Relaxed structures: Fm-3m Pt(110) on Pm-3m CsPbCl3(100)

6 cells of Pt(110) on 2 of CsPbCl3(100), with [1-10] along [011]; the film is strained by +1.1% and −4.7% in the plane and +2.6% along its normal. The learned potential PET-MAD placed the film on the substrate, for up to three pairs of terminations. DFT then relaxed up to 6 Å on each side of the interface, with the rest of the substrate held and the rest of the film rigid, and the same atoms of each slab alone.

The interface (Cl24Cs8Pb8Pt54), relaxed in r2SCAN+rVV10:
94
Lattice="5.6251 5.6251 0 -5.6251 5.6251 0 0 0 46.08" pbc="T T F"
Cl 2.775 2.801 6.519
Cl 2.775 8.427 6.519
Cs -0.008 5.624 7.064
Cs 5.617 5.624 7.064
Pb 2.801 2.815 9.29
Pb 2.801 8.44 9.29
Cl -0.008 2.798 9.428
Cl -2.832 5.627 9.424
Cl 2.793 5.627 9.424
Cl -0.008 8.424 9.428
Cs 0 0 12.215
Cl -2.813 2.813 12.215
Cl 2.813 2.813 12.215
Cs 0 5.625 12.215
Pb -2.813 2.813 15.028
Cl 0 2.813 15.028
Pb 2.813 2.813 15.028
Cl -2.813 5.625 15.028
Cl 2.813 5.625 15.028
Cl 0 8.438 15.028
Cs 0 0 17.84
Cl -2.813 2.813 17.84
Cl 2.813 2.813 17.84
Cs 0 5.625 17.84
Pb -2.813 2.813 20.653
Cl 0 2.813 20.653
Pb 2.813 2.813 20.653
Cl -2.813 5.625 20.653
Cl 2.813 5.625 20.653
Cl 0 8.438 20.653
Cs 0.094 0.122 23.105
Cs -0.096 5.455 23.104
Cl -2.471 2.766 23.45
Cl 2.41 2.989 23.465
Cl -0.051 8.241 25.001
Cl -3.031 5.872 25.991
Cl -0.194 3.465 26.086
Cl 4.447 5.774 26.259
Pb 2.411 8.531 26.307
Pb 3.115 3.237 26.363
Pt 3.65 6.743 28.264
Pt -0.046 2.99 28.362
Pt -2.896 5.791 28.366
Pt 1.829 4.842 28.459
Pt -1.02 7.684 28.452
Pt 0.864 9.53 28.457
Pt 0.373 0.632 29.647
Pt 2.287 2.514 29.707
Pt -2.414 3.414 29.665
Pt 4.152 4.38 29.741
Pt -0.54 5.328 29.661
Pt 1.341 7.186 29.674
Pt -0.078 2.97 31.062
Pt -2.89 5.783 31.061
Pt 3.688 6.702 31.12
Pt 1.781 4.857 31.205
Pt -0.998 7.639 31.217
Pt 0.866 9.53 31.211
Pt -2.402 3.43 32.547
Pt 0.393 0.636 32.557
Pt 2.255 2.497 32.57
Pt 4.138 4.382 32.59
Pt -0.56 5.307 32.57
Pt 1.347 7.182 32.58
Pt -0.077 2.971 33.981
Pt 1.798 4.846 33.981
Pt -2.89 5.783 33.981
Pt 3.673 6.721 33.981
Pt -1.015 7.658 33.981
Pt 0.86 9.533 33.981
Pt 0.391 0.627 35.385
Pt 2.266 2.502 35.385
Pt -2.422 3.44 35.385
Pt 4.141 4.377 35.385
Pt -0.547 5.315 35.385
Pt 1.329 7.19 35.385
Pt -0.078 2.971 36.805
Pt 1.797 4.846 36.805
Pt -2.89 5.784 36.805
Pt 3.672 6.721 36.805
Pt -1.015 7.659 36.805
Pt 0.86 9.534 36.805
Pt 0.393 0.624 38.315
Pt 2.268 2.499 38.315
Pt -2.42 3.437 38.315
Pt 4.143 4.375 38.315
Pt -0.545 5.312 38.315
Pt 1.33 7.187 38.315
Pt -0.074 2.969 39.543
Pt 1.801 4.844 39.543
Pt -2.887 5.781 39.543
Pt 3.676 6.719 39.543
Pt -1.012 7.656 39.543
Pt 0.863 9.531 39.543

The strained slab of Fm-3m Pt(110) alone (Pt54), relaxed in r2SCAN+rVV10:
54
Lattice="5.6251 5.6251 0 -5.6251 5.6251 0 0 0 25.6" pbc="T T F"
Pt -0.085 2.971 7.272
Pt 1.79 4.846 7.272
Pt -2.898 5.784 7.272
Pt 3.665 6.721 7.272
Pt -1.022 7.659 7.272
Pt 0.853 9.534 7.272
Pt 0.384 0.627 8.489
Pt 2.259 2.502 8.489
Pt -2.429 3.44 8.489
Pt 4.134 4.378 8.489
Pt -0.554 5.315 8.489
Pt 1.321 7.19 8.489
Pt -0.086 2.971 10.005
Pt 1.789 4.846 10.005
Pt -2.899 5.784 10.005
Pt 3.664 6.721 10.005
Pt -1.024 7.659 10.005
Pt 0.851 9.534 10.005
Pt 0.382 0.628 11.398
Pt 2.257 2.503 11.398
Pt -2.43 3.44 11.398
Pt 4.133 4.378 11.398
Pt -0.555 5.315 11.398
Pt 1.32 7.19 11.398
Pt -0.086 2.972 12.806
Pt 1.789 4.847 12.806
Pt -2.899 5.784 12.806
Pt 3.664 6.722 12.806
Pt -1.024 7.66 12.806
Pt 0.851 9.534 12.806
Pt 0.382 0.628 14.21
Pt 2.257 2.503 14.21
Pt -2.431 3.441 14.21
Pt 4.132 4.378 14.21
Pt -0.556 5.316 14.21
Pt 1.32 7.191 14.21
Pt -0.087 2.972 15.63
Pt 1.788 4.847 15.63
Pt -2.899 5.785 15.63
Pt 3.663 6.722 15.63
Pt -1.024 7.66 15.63
Pt 0.851 9.535 15.63
Pt 0.384 0.626 17.14
Pt 2.259 2.501 17.14
Pt -2.429 3.438 17.14
Pt 4.134 4.376 17.14
Pt -0.554 5.313 17.14
Pt 1.321 7.188 17.14
Pt -0.083 2.97 18.368
Pt 1.792 4.845 18.368
Pt -2.896 5.782 18.368
Pt 3.667 6.72 18.368
Pt -1.021 7.657 18.368
Pt 0.854 9.533 18.368

The interface (Cl24Cs8Pb8Pt54), relaxed in r2SCAN+rVV10:
94
Lattice="5.6251 5.6251 0 -5.6251 5.6251 0 0 0 46.08" pbc="T T F"
Pb 2.801 2.806 6.521
Pb 2.801 8.431 6.521
Cl -0.003 2.8 6.915
Cl -2.82 5.62 6.915
Cl 2.805 5.62 6.915
Cl -0.003 8.426 6.915
Cs -0.002 5.618 9.243
Cl -2.815 8.428 9.196
Cl 2.81 8.428 9.196
Cs -0.002 11.243 9.243
Pb -2.813 2.813 12.067
Cl 0 2.813 12.067
Pb 2.813 2.813 12.067
Cl -2.813 5.625 12.067
Cl 2.813 5.625 12.067
Cl 0 8.438 12.067
Cs 0 0 14.88
Cl -2.813 2.813 14.88
Cl 2.813 2.813 14.88
Cs 0 5.625 14.88
Pb -2.813 2.813 17.692
Cl 0 2.813 17.692
Pb 2.813 2.813 17.692
Cl -2.813 5.625 17.692
Cl 2.813 5.625 17.692
Cl 0 8.438 17.692
Cs 0 0 20.505
Cl -2.813 2.813 20.505
Cl 2.813 2.813 20.505
Cs 0 5.625 20.505
Cl 2.834 5.639 22.913
Cl -0.015 8.411 22.933
Cl -0.023 2.901 23.148
Cl -2.908 5.644 23.141
Pb 2.789 8.407 23.303
Pb -2.789 8.459 23.302
Cs -0.081 0.124 25.541
Cs -0.151 5.701 25.545
Cl 2.714 7.721 26.114
Cl -2.152 8.516 26.12
Pt 3.29 6.988 28.34
Pt -1.416 7.909 28.337
Pt -0.429 3.209 28.44
Pt -3.261 6.002 28.437
Pt 1.441 5.066 28.457
Pt 0.505 9.757 28.454
Pt 0.028 0.857 29.618
Pt 3.77 4.622 29.645
Pt -0.911 5.547 29.619
Pt 0.95 7.429 29.643
Pt 1.887 2.735 29.705
Pt -2.789 3.687 29.703
Pt 3.311 6.953 31.08
Pt -1.381 7.886 31.082
Pt -0.442 3.205 31.194
Pt 1.416 5.094 31.195
Pt -3.259 6.014 31.194
Pt 0.479 9.78 31.195
Pt 0.011 0.865 32.56
Pt 1.925 2.716 32.567
Pt -2.771 3.645 32.567
Pt 3.773 4.607 32.552
Pt -0.92 5.559 32.561
Pt 0.963 7.423 32.551
Pt -0.435 3.191 33.968
Pt 1.439 5.066 33.968
Pt -3.248 6.004 33.968
Pt 3.315 6.941 33.968
Pt -1.373 7.879 33.968
Pt 0.502 9.754 33.968
Pt 0.033 0.848 35.372
Pt 1.908 2.723 35.372
Pt -2.78 3.66 35.372
Pt 3.783 4.598 35.372
Pt -0.905 5.535 35.372
Pt 0.97 7.41 35.372
Pt -0.436 3.191 36.792
Pt 1.439 5.066 36.792
Pt -3.248 6.004 36.792
Pt 3.314 6.941 36.792
Pt -1.374 7.879 36.792
Pt 0.502 9.754 36.792
Pt 0.035 0.845 38.302
Pt 1.91 2.72 38.302
Pt -2.778 3.657 38.302
Pt 3.785 4.595 38.302
Pt -0.903 5.532 38.302
Pt 0.972 7.407 38.302
Pt -0.432 3.189 39.53
Pt 1.443 5.064 39.53
Pt -3.245 6.002 39.53
Pt 3.318 6.939 39.53
Pt -1.37 7.877 39.53
Pt 0.505 9.752 39.53
